Relaxed point defects in Ni2B (I4/mcm)

Each is one defect in a periodic cell, named by the atoms that it adds and removes. Nearby atoms may have rearranged, and its site needn't be the most stable one. Unless it was free, the lattice is the bulk crystal's, which may come from another functional.

One interstitial He atom (B32HeNi64), relaxed in r2SCAN with the lattice free:
97
Lattice="-9.8619 0.0002 0 -0.0002 9.8619 0 4.931 -4.931 -8.4916" pbc="T T T"
Ni -3.291 -4.088 -8.485
Ni 4.104 -3.307 -8.484
Ni -4.09 -1.638 -8.484
Ni 3.304 -0.856 -8.485
Ni 1.623 0.825 -8.485
Ni -0.828 1.625 -8.484
Ni 0.841 3.293 -8.484
Ni -1.61 4.092 -8.485
Ni 4.021 1.542 -8.349
Ni -4.007 3.376 -8.349
B -2.457 -2.469 -7.433
B 2.471 -2.476 -7.433
B -4.92 -0.034 -7.391
B 0.003 -0.008 -7.433
B -2.431 2.455 -7.391
B 2.444 2.463 -7.39
B 0.01 4.926 -7.433
B -4.929 4.952 -7.391
Ni -4.084 -3.302 -6.36
Ni 0.838 -3.304 -6.396
Ni -5.764 -1.642 -6.36
Ni -0.825 -1.64 -6.396
Ni 1.628 -0.851 -6.373
Ni -3.294 -0.843 -6.367
Ni -1.623 0.829 -6.367
Ni -4.085 1.62 -6.357
Ni 0.837 1.619 -6.36
Ni -5.764 3.298 -6.357
Ni -0.823 3.299 -6.36
Ni 1.636 4.089 -6.367
Ni -1.615 5.769 -6.373
Ni 3.308 5.76 -6.367
Ni 3.288 0.809 -6.279
Ni -3.275 4.109 -6.279
B -2.456 -2.473 -5.311
B 2.469 -2.472 -5.311
B -4.924 -0.004 -5.294
B 0.007 -0.01 -5.311
B -2.462 2.458 -5.294
B 2.475 2.46 -5.294
B -4.925 4.922 -5.294
B 0.006 4.927 -5.311
Ni -1.643 -0.822 -4.326
Ni 1.656 5.74 -4.326
Ni -4.094 -1.632 -4.245
Ni 0.846 -1.633 -4.248
Ni -6.554 -0.842 -4.238
Ni -3.303 0.838 -4.232
Ni 1.637 0.829 -4.238
Ni -5.756 1.627 -4.209
Ni -0.833 1.629 -4.245
Ni -4.093 3.291 -4.209
Ni 0.846 3.289 -4.245
Ni -6.546 4.08 -4.232
Ni -1.623 4.088 -4.238
Ni -3.295 5.76 -4.238
Ni -5.754 6.55 -4.245
Ni -0.833 6.551 -4.248
B -4.928 -0.005 -3.172
B 0.011 0.021 -3.215
B -7.388 2.456 -3.172
B -2.46 2.462 -3.172
B -4.921 4.923 -3.172
B 0.003 4.897 -3.215
B -7.363 7.394 -3.215
B -2.486 7.386 -3.215
Ni 0.923 6.474 -2.256
Ni -0.91 8.306 -2.257
Ni -8.237 -0.853 -2.1
Ni -3.308 -0.839 -2.12
Ni -6.561 0.822 -2.11
Ni -1.627 0.842 -2.12
Ni -4.092 1.626 -2.112
Ni 0.841 1.624 -2.121
Ni -5.757 3.292 -2.112
Ni -0.828 3.293 -2.121
Ni -8.222 4.075 -2.12
Ni -3.287 4.096 -2.11
Ni -6.541 5.756 -2.12
Ni -1.612 5.771 -2.1
Ni -4.09 6.556 -2.121
Ni -5.759 8.224 -2.121
B -4.924 -0.008 -1.057
B 0.007 0.031 -1.057
B -7.391 2.459 -1.057
B -2.457 2.459 -1.057
B -4.924 4.926 -1.057
B 0.007 4.887 -1.057
B -7.352 7.39 -1.057
B -2.497 7.39 -1.057
He 0.006 7.391 -1.049
Ni -3.288 0.822 -0.004
Ni -5.757 1.626 -0.002
Ni -4.092 3.292 -0.002
Ni -6.561 4.096 -0.004
Ni -8.236 5.771 -0.014
Ni -1.613 9.009 -0.014
